Relaxed point defects in Cd2ZnTe2Se (Cmc21)

Each is one defect in a periodic cell, named by the atoms that it adds and removes. Nearby atoms may have rearranged, and its site needn't be the most stable one. Unless it was free, the lattice is the bulk crystal's, which may come from another functional.

Zn in place of one Te atom (Cd16Se8Te15Zn9, charge -3, atomic moments summing to 0.5 μB), relaxed in r2SCAN:
48
Lattice="0 -7.6351 7.1929 0 -7.6351 -7.1929 13.3717 0 0" pbc="T T T"
Zn 0.302 -4.747 -3.928
Zn 6.616 -8.738 -3.654
Cd 11.296 -8.879 -3.607
Cd 8.802 -5.275 -3.531
Cd 1.938 -8.765 -3.337
Zn 1.845 -6.296 -3.219
Cd 4.175 -5.23 -2.979
Te 11.375 -6.165 -2.907
Te 8.782 -10.031 -2.824
Se 13.256 -10.453 -2.745
Te 4.552 -10.095 -2.743
Se 6.665 -6.524 -2.589
Cd 2.522 -6.369 -0.698
Zn 0.006 -10.366 -0.289
Zn 0.069 -2.773 -0.191
Cd 11.223 -13.943 -0.1
Zn 6.753 -6.546 -0.127
Cd 11.411 -6.245 -0.085
Zn 6.586 -14.13 -0.048
Cd 8.77 -10.103 0.018
Cd 4.568 -2.475 0.031
Cd 8.771 -2.463 0.023
Cd 2.088 -13.96 0.064
Cd 4.52 -10.255 0.094
Te 2.058 -8.971 0.737
Te 11.283 -8.992 0.709
Te 11.299 -1.393 0.74
Te 8.76 -12.829 0.791
Se 13.282 -12.536 0.773
Te 8.88 -5.206 0.759
Se 0.206 -5.014 0.81
Te 2.086 -1.423 0.814
Te 4.728 -5.182 0.899
Se 6.664 -8.763 0.979
Se 6.687 -1.105 1.02
Te 4.541 -12.901 1.052
Zn 0.033 -4.965 3.27
Cd 11.209 -8.973 3.545
Zn 6.698 -8.719 3.467
Cd 2.089 -8.956 3.572
Cd 8.759 -5.115 3.597
Cd 4.657 -5.15 3.709
Te 11.253 -6.259 4.268
Te 8.757 -10.127 4.369
Te 4.61 -9.988 4.399
Te 2.109 -6.234 4.39
Se 13.309 -10.237 4.513
Se 6.753 -6.542 4.636

Te in place of one Cd atom (Cd31Se16Te33Zn16, charge +2), relaxed in r2SCAN:
96
Lattice="0 -15.2702 0 -13.3717 -7.6351 0 0 -7.6351 -14.3859" pbc="T T T"
Te -11.234 -29.242 -14.322
Te -11.196 -16.836 -13.661
Te -8.602 -12.829 -13.665
Te -11.288 -24.293 -13.627
Te -8.778 -20.52 -13.628
Te -4.626 -20.476 -13.615
Te -2.08 -16.609 -13.61
Te -4.594 -12.827 -13.626
Te -2.086 -9.024 -13.618
Se -6.672 -24.035 -13.457
Se -13.345 -20.182 -13.452
Se -6.617 -16.42 -13.453
Se -0.194 -20.095 -13.435
Zn -6.661 -24.024 -10.967
Zn -13.352 -20.209 -10.96
Zn -6.654 -16.401 -10.957
Zn -0.049 -20.186 -10.924
Cd -11.274 -24.287 -10.791
Cd -8.765 -20.478 -10.796
Cd -4.594 -20.464 -10.786
Cd -2.088 -16.627 -10.778
Cd -4.567 -12.835 -10.788
Cd -2.088 -9.02 -10.779
Cd -11.253 -16.658 -10.731
Cd -8.768 -12.828 -10.74
Te -8.763 -25.368 -10.064
Te -8.748 -17.746 -10.055
Te -11.293 -13.91 -10.107
Te -4.586 -10.108 -10.051
Te -11.27 -21.559 -10.041
Te -2.098 -21.563 -10.04
Te -4.577 -17.74 -10.043
Te -2.066 -13.902 -10.027
Se -13.355 -18.011 -9.851
Se -6.67 -14.197 -9.871
Se -13.364 -25.629 -9.839
Se -6.68 -21.833 -9.848
Zn -13.352 -25.629 -7.355
Zn -6.659 -21.828 -7.368
Zn -13.347 -18.005 -7.355
Zn -6.663 -14.189 -7.38
Cd -11.267 -21.557 -7.222
Cd -8.756 -17.748 -7.214
Cd -4.575 -17.746 -7.216
Cd -11.263 -13.924 -7.247
Cd -2.069 -13.922 -7.196
Cd -8.76 -10.115 -7.224
Cd -4.564 -10.12 -7.223
Cd -2.079 -6.295 -7.209
Te -4.58 -20.471 -6.463
Te -2.073 -16.651 -6.464
Te -11.259 -16.644 -6.482
Te -8.764 -12.842 -6.484
Te -4.58 -12.842 -6.462
Te -2.068 -9.023 -6.461
Te -11.257 -24.274 -6.429
Te -8.765 -20.477 -6.433
Se -6.669 -16.387 -6.268
Se -13.347 -12.57 -6.278
Se -6.662 -8.762 -6.284
Se -13.336 -20.207 -6.21
Zn -6.657 -16.386 -3.792
Zn -13.344 -12.606 -3.799
Zn -6.63 -8.788 -3.822
Cd -2.103 -16.663 -3.653
Cd -11.27 -16.631 -3.662
Cd -8.753 -12.868 -3.657
Zn -0.063 -12.534 -3.743
Cd -8.622 -20.416 -3.628
Cd -4.583 -12.838 -3.64
Cd -11.243 -9.157 -3.622
Cd -2.091 -9.008 -3.642
Cd -4.53 -5.195 -3.645
Te -8.768 -17.72 -2.873
Te -4.587 -17.748 -2.857
Te -11.254 -13.924 -2.862
Te -2.081 -13.944 -2.859
Te -8.717 -10.134 -2.887
Te -4.564 -10.125 -2.855
Te -2.055 -6.294 -2.852
Te -11.201 -21.595 -2.829
Se -13.352 -17.984 -2.673
Se -6.664 -14.197 -2.67
Se -6.614 -6.593 -2.696
Se -0.012 -2.756 -2.686
Zn -6.523 -6.663 -0.254
Zn -6.675 -14.202 -0.194
Zn -0.026 -10.274 -0.214
Zn -0.097 -2.767 -0.235
Cd -8.79 -17.649 -0.065
Cd -2.198 -13.968 -0.051
Cd -8.582 -10.223 -0.089
Cd -4.579 -17.749 -0.038
Cd -11.28 -13.942 -0.041
Cd -4.516 -10.142 -0.034
Cd -2.082 -6.268 -0.03

One interstitial Cd atom (Cd33Se16Te32Zn16, charge +2), relaxed in r2SCAN:
97
Lattice="0 -15.2702 0 -13.3717 -7.6351 0 0 -7.6351 -14.3859" pbc="T T T"
Cd -11.278 -21.541 -14.374
Cd -2.094 -21.539 -14.377
Cd -8.785 -17.726 -14.374
Cd -4.586 -17.729 -14.371
Cd -11.303 -29.187 -14.321
Cd -8.768 -25.381 -14.339
Cd -4.6 -25.383 -14.335
Cd -2.068 -13.914 -14.326
Te -11.268 -24.272 -13.636
Te -4.592 -20.452 -13.613
Te -8.782 -20.449 -13.612
Te -11.291 -16.645 -13.623
Te -2.082 -16.642 -13.621
Te -8.783 -12.832 -13.628
Te -4.59 -12.834 -13.63
Te -2.104 -8.998 -13.633
Se -6.685 -23.998 -13.442
Se -13.356 -20.173 -13.414
Se -0.016 -20.173 -13.413
Se -6.685 -16.364 -13.446
Zn -6.687 -24.019 -10.953
Zn -6.687 -16.367 -10.975
Zn -13.362 -20.167 -10.933
Zn -0.012 -20.168 -10.932
Cd -11.267 -24.255 -10.799
Cd -8.775 -20.455 -10.792
Cd -4.6 -20.455 -10.792
Cd -11.301 -16.616 -10.802
Cd -2.076 -16.615 -10.799
Cd -8.791 -12.815 -10.793
Cd -4.584 -12.815 -10.793
Cd -2.109 -8.983 -10.797
Te -8.783 -17.712 -10.08
Te -4.592 -17.713 -10.075
Te -8.775 -25.359 -10.04
Te -11.27 -21.527 -10.005
Te -2.103 -21.523 -10.005
Te -11.292 -13.895 -10.035
Te -2.08 -13.893 -10.036
Te -4.598 -10.09 -10.038
Se -6.687 -14.174 -9.857
Se -13.362 -25.603 -9.837
Se -6.687 -21.815 -9.839
Se -0.014 -10.333 -9.837
Zn -13.341 -25.596 -7.371
Zn -6.691 -21.857 -7.387
Zn -6.687 -14.095 -7.399
Zn -0.032 -10.325 -7.372
Cd -8.88 -17.649 -7.305
Cd -4.492 -17.65 -7.3
Cd -11.393 -21.578 -7.199
Cd -11.274 -13.893 -7.218
Cd -2.096 -13.891 -7.219
Cd -8.767 -10.108 -7.22
Cd -4.603 -10.111 -7.217
Cd -1.98 -6.306 -7.199
Te -11.251 -24.269 -6.409
Te -8.757 -20.421 -6.407
Te -4.62 -20.424 -6.409
Te -11.324 -16.609 -6.43
Te -2.049 -16.607 -6.429
Te -8.776 -12.825 -6.423
Te -4.597 -12.828 -6.425
Te -2.122 -8.997 -6.409
Se -6.686 -16.379 -6.237
Se -13.346 -12.515 -6.234
Se -0.024 -12.513 -6.233
Se -6.685 -8.742 -6.248
Cd -6.687 -18.919 -4.909
Zn -13.336 -12.547 -3.758
Zn -0.037 -12.548 -3.757
Zn -6.687 -8.746 -3.771
Zn -6.683 -16.204 -3.698
Cd -11.296 -16.624 -3.61
Cd -2.08 -16.624 -3.609
Cd -8.806 -12.77 -3.598
Cd -4.57 -12.771 -3.599
Cd -11.286 -9.034 -3.582
Cd -2.09 -9.036 -3.582
Cd -8.922 -20.588 -3.475
Cd -4.452 -5.322 -3.476
Te -11.384 -21.588 -2.778
Te -8.751 -17.74 -2.85
Te -4.619 -17.745 -2.846
Te -11.265 -13.911 -2.821
Te -2.107 -13.91 -2.824
Te -8.772 -10.06 -2.82
Te -4.601 -10.062 -2.818
Te -1.987 -6.318 -2.783
Se -6.687 -6.532 -2.65
Se -13.356 -18 -2.634
Se -6.687 -14.08 -2.614
Se -0.019 -2.73 -2.635
Zn -13.364 -17.98 -0.146
Zn -6.687 -14.147 -0.122
Zn -6.687 -6.528 -0.143
Zn -0.01 -2.71 -0.147

One interstitial Zn atom (Cd32Se16Te32Zn17, charge +2), relaxed in r2SCAN:
97
Lattice="0 -15.2702 0 -13.3717 -7.6351 0 0 -7.6351 -14.3859" pbc="T T T"
Cd -11.32 -21.578 -14.377
Cd -2.051 -21.577 -14.382
Zn -6.687 -21.758 -14.149
Te -8.833 -20.415 -13.65
Te -4.54 -20.418 -13.653
Te -8.783 -12.816 -13.683
Te -4.591 -12.82 -13.685
Te -11.294 -24.286 -13.623
Te -11.297 -16.629 -13.639
Te -2.077 -16.628 -13.637
Te -2.078 -9.013 -13.622
Se -6.686 -16.374 -13.483
Se -13.364 -27.818 -13.446
Se -6.685 -24.049 -13.426
Se -0.008 -12.548 -13.446
Zn -13.36 -20.189 -10.967
Zn -0.012 -20.189 -10.967
Zn -6.688 -16.434 -11.017
Zn -6.687 -24.038 -10.933
Cd -8.85 -12.777 -10.877
Cd -4.527 -12.777 -10.879
Cd -11.287 -24.26 -10.795
Cd -8.797 -20.446 -10.801
Cd -4.579 -20.446 -10.804
Cd -11.283 -16.622 -10.816
Cd -2.092 -16.622 -10.815
Cd -2.089 -8.99 -10.795
Te -8.779 -17.715 -10.058
Te -4.594 -17.717 -10.058
Se -6.688 -14.15 -10.073
Te -8.786 -25.36 -10.034
Te -11.284 -21.54 -10.04
Te -2.089 -21.537 -10.044
Te -11.29 -13.9 -10.033
Te -2.083 -13.896 -10.037
Te -4.587 -10.092 -10.032
Se -6.687 -21.805 -9.886
Se -13.367 -17.989 -9.865
Se -0.007 -17.989 -9.865
Zn -6.689 -14.2 -7.722
Zn -13.356 -25.631 -7.396
Zn -6.687 -21.771 -7.406
Zn -0.016 -10.361 -7.396
Cd -11.267 -21.543 -7.213
Cd -8.831 -17.73 -7.243
Cd -4.537 -17.734 -7.241
Cd -11.353 -13.971 -7.219
Cd -2.016 -13.97 -7.224
Cd -8.772 -10.026 -7.22
Cd -4.599 -10.026 -7.218
Cd -2.1 -6.27 -7.218
Te -8.768 -20.436 -6.451
Te -4.603 -20.44 -6.453
Te -8.769 -12.825 -6.47
Te -4.606 -12.83 -6.475
Te -2.088 -9.001 -6.451
Te -11.283 -24.275 -6.45
Te -11.305 -16.66 -6.429
Te -2.066 -16.656 -6.429
Se -13.369 -20.18 -6.26
Se -6.683 -16.317 -6.289
Se -6.686 -8.694 -6.268
Se 0 -4.908 -6.26
Zn -6.687 -13.943 -5.158
Zn -13.341 -20.169 -3.782
Zn -6.687 -8.717 -3.795
Zn -0.029 -4.898 -3.782
Zn -6.682 -16.48 -3.672
Cd -8.778 -20.464 -3.624
Cd -11.298 -16.647 -3.606
Cd -2.075 -16.646 -3.606
Cd -11.315 -8.961 -3.627
Cd -2.059 -8.96 -3.628
Cd -4.596 -5.196 -3.626
Cd -8.957 -12.71 -3.478
Cd -4.417 -12.71 -3.483
Te -11.276 -21.521 -2.853
Te -8.793 -10.015 -2.857
Te -4.579 -10.015 -2.855
Te -2.093 -6.247 -2.857
Te -8.801 -17.734 -2.846
Te -4.566 -17.739 -2.843
Te -11.35 -13.929 -2.826
Te -2.02 -13.927 -2.83
Se -6.686 -14.122 -2.741
Se -13.362 -10.354 -2.653
Se -0.011 -10.354 -2.654
Se -6.687 -6.535 -2.671
Zn -13.37 -10.357 -0.173
Zn -0.005 -10.357 -0.174
Zn -6.688 -6.534 -0.189
Cd -11.287 -21.548 -0.026
Cd -8.808 -17.723 -0.018
Cd -4.561 -17.727 -0.014
Cd -8.8 -10.05 -0.025
Cd -4.572 -10.052 -0.023
Cd -2.084 -6.277 -0.029

One Cd vacancy (Cd31Se16Te32Zn16, charge -2), relaxed in r2SCAN:
95
Lattice="0 -15.2702 0 -13.3717 -7.6351 0 0 -7.6351 -14.3859" pbc="T T T"
Cd -8.764 -25.51 -14.36
Cd -4.58 -25.344 -14.377
Cd -11.268 -21.56 -14.37
Cd -8.92 -17.655 -14.354
Cd -4.616 -17.727 -14.375
Cd -1.972 -21.483 -14.342
Te -11.32 -16.39 -13.742
Te -8.977 -12.939 -13.748
Te -11.266 -24.293 -13.648
Te -4.574 -20.471 -13.649
Te -8.773 -20.415 -13.641
Te -2.092 -16.635 -13.642
Te -4.608 -12.812 -13.641
Te -2.079 -8.982 -13.649
Se -13.222 -27.884 -13.466
Se -6.71 -24.01 -13.452
Se -6.714 -16.363 -13.455
Se -13.365 -20.18 -13.434
Zn -0.013 -20.153 -11.061
Zn -6.712 -24.005 -10.969
Cd -11.301 -16.589 -10.97
Zn -6.712 -16.364 -10.979
Cd -8.804 -12.82 -10.976
Zn -0.004 -12.531 -10.949
Cd -11.282 -24.259 -10.826
Cd -8.796 -20.417 -10.81
Cd -4.592 -20.444 -10.818
Cd -2.095 -16.619 -10.813
Cd -4.614 -12.8 -10.811
Cd -2.092 -8.971 -10.829
Te -8.783 -25.378 -10.052
Te -11.298 -13.881 -10.053
Te -11.288 -21.531 -10.029
Te -2.086 -21.514 -10.035
Te -8.816 -17.689 -10.046
Te -4.607 -17.709 -10.041
Te -2.101 -13.884 -10.028
Te -4.601 -10.066 -10.037
Se -6.701 -21.793 -9.854
Se -13.361 -17.955 -9.858
Se -6.718 -14.153 -9.868
Se -0.008 -17.975 -9.844
Zn -6.713 -21.794 -7.365
Zn -13.369 -17.983 -7.371
Zn -0.01 -17.975 -7.36
Zn -6.71 -14.163 -7.385
Cd -11.285 -13.909 -7.253
Cd -11.278 -21.55 -7.189
Cd -8.809 -17.731 -7.212
Cd -4.595 -17.722 -7.207
Cd -2.095 -13.901 -7.19
Cd -8.802 -10.092 -7.218
Cd -4.598 -10.09 -7.203
Cd -2.1 -6.27 -7.21
Te -11.294 -24.269 -6.409
Te -4.61 -20.451 -6.436
Te -8.787 -20.449 -6.406
Te -11.297 -16.623 -6.414
Te -2.099 -16.628 -6.41
Te -8.789 -12.817 -6.432
Te -4.614 -12.82 -6.432
Te -2.092 -8.999 -6.424
Se -6.702 -16.365 -6.26
Se -6.7 -8.73 -6.25
Se -13.369 -20.179 -6.245
Se -0.003 -4.911 -6.248
Zn -6.718 -16.384 -3.761
Zn -0.009 -4.891 -3.751
Zn -13.272 -20.246 -3.728
Zn -6.719 -8.724 -3.746
Cd -11.285 -16.645 -3.565
Cd -2.089 -16.61 -3.557
Cd -8.802 -12.783 -3.593
Cd -4.587 -12.814 -3.584
Cd -2.087 -9.005 -3.576
Cd -11.296 -8.847 -3.557
Cd -4.635 -5.177 -3.593
Cd -8.938 -20.513 -3.55
Te -8.779 -17.742 -2.831
Te -4.608 -17.713 -2.835
Te -11.299 -13.899 -2.828
Te -2.085 -13.88 -2.818
Te -8.807 -10.063 -2.83
Te -4.613 -10.076 -2.836
Te -2.105 -6.255 -2.845
Se -6.705 -14.169 -2.656
Te -11.331 -21.523 -2.563
Se -0.01 -10.367 -2.627
Se -13.361 -10.339 -2.64
Se -6.726 -6.519 -2.649
Zn -6.696 -14.163 -0.159
Zn 0 -10.448 -0.105
Zn -13.259 -10.305 -0.116
Zn -6.783 -6.464 -0.124
Cd -2.094 -6.264 -0.002

One Zn vacancy (Cd32Se16Te32Zn15, charge -2), relaxed in r2SCAN:
95
Lattice="0 -15.2702 0 -13.3717 -7.6351 0 0 -7.6351 -14.3859" pbc="T T T"
Cd -11.364 -29.123 -14.36
Cd -4.572 -25.345 -14.353
Cd -11.281 -21.571 -14.352
Cd -2.007 -21.489 -14.361
Cd -8.799 -17.707 -14.354
Cd -2.088 -13.935 -14.355
Cd -8.808 -25.37 -14.337
Cd -4.561 -17.737 -14.334
Te -11.309 -24.282 -13.579
Te -4.576 -20.467 -13.595
Te -8.775 -20.447 -13.611
Te -11.289 -16.609 -13.6
Te -2.063 -16.645 -13.577
Te -8.795 -12.83 -13.595
Te -4.596 -12.814 -13.613
Te -2.085 -8.973 -13.596
Se -6.692 -23.997 -13.42
Se -0.001 -20.148 -13.367
Se -6.678 -16.362 -13.42
Se 0.001 -12.542 -13.418
Zn -6.713 -24.007 -10.92
Zn -6.657 -16.375 -10.921
Zn 0 -12.519 -10.921
Cd -8.783 -20.44 -10.775
Cd -4.592 -12.808 -10.776
Cd -11.386 -24.321 -10.71
Cd -4.488 -20.527 -10.727
Cd -1.986 -16.687 -10.709
Cd -11.266 -16.492 -10.731
Cd -8.889 -12.89 -10.727
Cd -2.11 -8.858 -10.728
Te -1.945 -21.433 -10.104
Te -11.43 -13.798 -10.093
Te -8.804 -25.37 -10.047
Te -11.285 -21.542 -10.031
Te -8.78 -17.704 -10.037
Te -4.566 -17.739 -10.044
Te -2.087 -13.906 -10.033
Te -4.592 -10.072 -10.033
Se -6.685 -21.797 -9.827
Se 0.001 -18.1 -9.8
Se -6.691 -14.164 -9.828
Se -0.001 -10.308 -9.845
Zn -0.001 -17.958 -7.403
Zn -0.001 -10.339 -7.366
Zn -6.672 -21.788 -7.344
Zn -6.7 -14.154 -7.345
Cd -11.29 -13.899 -7.327
Cd -2.081 -6.264 -7.335
Cd -11.275 -21.556 -7.199
Cd -8.792 -17.716 -7.21
Cd -4.583 -17.729 -7.22
Cd -2.095 -13.919 -7.202
Cd -8.787 -10.092 -7.225
Cd -4.578 -10.082 -7.205
Te -11.276 -24.269 -6.399
Te -4.573 -20.456 -6.427
Te -8.774 -20.442 -6.423
Te -11.286 -16.611 -6.437
Te -2.096 -16.631 -6.398
Te -8.799 -12.818 -6.426
Te -4.598 -12.81 -6.424
Te -2.087 -8.973 -6.434
Se 0.001 -12.546 -6.255
Se 0 -4.905 -6.252
Se -6.685 -16.366 -6.24
Se -6.686 -8.73 -6.241
Zn -6.694 -16.362 -3.753
Zn 0 -12.542 -3.762
Zn -6.678 -8.728 -3.753
Zn -0.001 -4.913 -3.791
Cd -8.788 -20.431 -3.589
Cd -11.274 -16.609 -3.607
Cd -2.097 -16.616 -3.573
Cd -8.792 -12.803 -3.595
Cd -4.586 -12.798 -3.59
Cd -11.277 -8.982 -3.574
Cd -2.101 -8.974 -3.605
Cd -4.583 -5.169 -3.596
Te -11.284 -21.523 -2.822
Te -8.778 -17.703 -2.804
Te -4.605 -17.711 -2.811
Te -11.29 -13.889 -2.809
Te -2.087 -13.886 -2.824
Te -8.766 -10.074 -2.811
Te -4.594 -10.071 -2.802
Te -2.082 -6.252 -2.811
Se -0.001 -10.334 -2.671
Se -6.688 -14.158 -2.637
Se -6.686 -6.524 -2.637
Se -0.001 -2.72 -2.631
Zn 0 -10.437 -0.172
Zn -6.665 -14.149 -0.136
Zn -6.706 -6.514 -0.136
Zn -0.001 -2.693 -0.132
